Relaxed surfaces of AgCdInS3 (Cc)

Miller indices refer to the conventional cell with roughly a = 12.4 Å, b = 7.1 Å, c = 6.7 Å, beta = 90.2°. A slab's termination, or an adsorbate's site, needn't be the most stable one. Unless it was free, the lattice is the bulk crystal's, which may come from another functional.

A (010) slab (6 Ag, 6 Cd, 6 In and 18 S atoms), relaxed in r2SCAN+rVV10:
36
Lattice="6.7137 0 0 -0.0411 12.3219 0 0 0 22.8283" pbc="T T F"
S 5.952 3.975 7.047
S 5.776 8.28 7.006
S 6.046 0.01 7.106
Cd 3.703 4.215 7.897
Ag 3.715 12.264 7.941
In 3.622 8.147 7.955
Ag 6.437 6.152 8.204
In 6.621 2.011 8.324
S 2.302 6.178 8.347
Cd 6.576 10.255 8.36
S 2.466 2.061 8.542
S 2.445 10.199 8.556
S 5.771 2.066 10.723
Ag 3.257 6.207 10.733
S 5.805 6.239 10.702
S 5.818 10.261 10.829
In 3.256 2.029 10.918
Cd 3.271 10.362 10.972
Cd 6.648 4.201 11.856
In 6.592 8.19 11.91
S 2.482 4.1 11.999
Ag 6.635 0.046 12.095
S 2.469 0.078 12.126
S 2.394 8.227 12.105
S 5.823 4.038 14.272
S 5.802 8.222 14.286
S 5.68 0.017 14.481
Cd 3.24 4.094 14.468
In 3.244 8.172 14.504
Ag 3.06 12.312 14.625
In 0.286 1.986 14.874
Ag 0.378 6.103 14.888
Cd 0.325 10.376 14.931
S 2.669 6.171 15.722
S 2.439 2.119 15.822
S 2.574 10.136 15.782

A (110) slab (4 Ag, 4 Cd, 4 In and 12 S atoms), relaxed in r2SCAN+rVV10 with the first 8 atoms held:
24
Lattice="6.7137 0 0 -0.0206 7.1185 0 0 0 24.7477" pbc="T T F"
Cd 3.387 2.411 11.313
Ag 0.034 4.787 11.323
S 2.557 4.769 11.305
S 5.922 2.36 11.375
S 2.478 1.25 13.427
In 6.684 1.164 13.385
Ag 3.39 5.973 13.372
S 5.914 5.98 13.397
S 6.029 2.321 7.137
S 2.525 4.938 7.149
Ag 3.684 2.811 7.742
In 0.287 4.366 7.817
S 5.805 5.963 9.21
S 2.579 1.149 9.25
Cd 0.042 1.215 9.311
In 3.288 5.911 9.313
S 5.815 2.365 15.371
S 2.496 4.754 15.391
In 3.292 2.445 15.527
Cd 6.663 4.839 15.588
Ag 0.173 0.598 16.969
Cd 3.68 6.293 17.069
S 2.507 1.281 17.478
S 5.882 5.628 17.782

A (100) slab (4 Ag, 4 Cd, 4 In and 12 S atoms), relaxed in r2SCAN+rVV10 with the first 8 atoms held:
24
Lattice="6.7137 0 0 0 7.1318 0 0 0 24.677" pbc="T T F"
Ag 0.034 2.382 11.31
S 2.557 2.357 11.316
Ag 3.39 4.75 11.31
S 5.914 4.774 11.316
Cd 3.387 1.183 13.361
S 5.922 1.211 13.436
Cd 0.03 5.949 13.361
S 2.565 5.92 13.436
S 2.682 2.256 7.2
S 6.039 4.875 7.2
Cd 0.36 2.738 7.871
Cd 3.717 4.394 7.871
S 5.831 1.113 9.249
S 2.474 6.019 9.249
In 3.336 1.211 9.377
In 6.693 5.921 9.377
S 2.477 2.371 15.36
S 5.833 4.761 15.36
In 6.682 2.428 15.516
In 3.325 4.704 15.516
Ag 4.222 0.114 17.446
Ag 0.865 7.018 17.446
S 6.003 1.641 17.68
S 2.646 5.491 17.68

A (111) slab (6 Ag, 6 Cd, 6 In and 18 S atoms), relaxed in r2SCAN+rVV10 with the first 12 atoms held:
36
Lattice="7.1185 0 0 3.5653 9.1275 0 0 0 27.354" pbc="T T F"
Ag 8.31 3.566 11.74
S 4.785 6.724 11.899
Cd 9.495 7.43 12.484
S 2.393 1.551 12.697
Cd 4.754 2.163 13.248
S 8.311 5.441 13.428
In 6.01 5.99 13.949
S 6.016 0.178 14.188
In 1.238 0.759 14.673
S 4.812 4.072 14.916
Ag 2.388 4.65 15.517
S 5.931 7.866 15.614
S 4.754 1.657 7.112
S 5.945 5.417 8.037
Cd 2.744 2.35 8.194
Ag 5.2 7.636 8.271
S 1.067 0.685 8.895
Cd 7.991 6.256 9.121
In 5.802 1.164 9.192
S 2.434 4.377 9.621
In 4.782 4.912 10.166
S 8.365 8.32 10.388
Ag 5.885 8.863 10.964
S 5.899 2.887 11.053
Ag 8.326 8.369 16.21
S 1.263 2.508 16.481
Cd 5.944 3.273 17.054
S 2.619 6.568 17.192
S 4.623 1.259 17.711
Cd 5.018 7.106 17.947
In 2.421 1.74 18.701
In 8.562 5.149 18.724
S 6.154 5.043 18.814
Ag 6.46 0.454 18.942
S 5.019 8.876 19.722
S 2.609 3.67 20.158
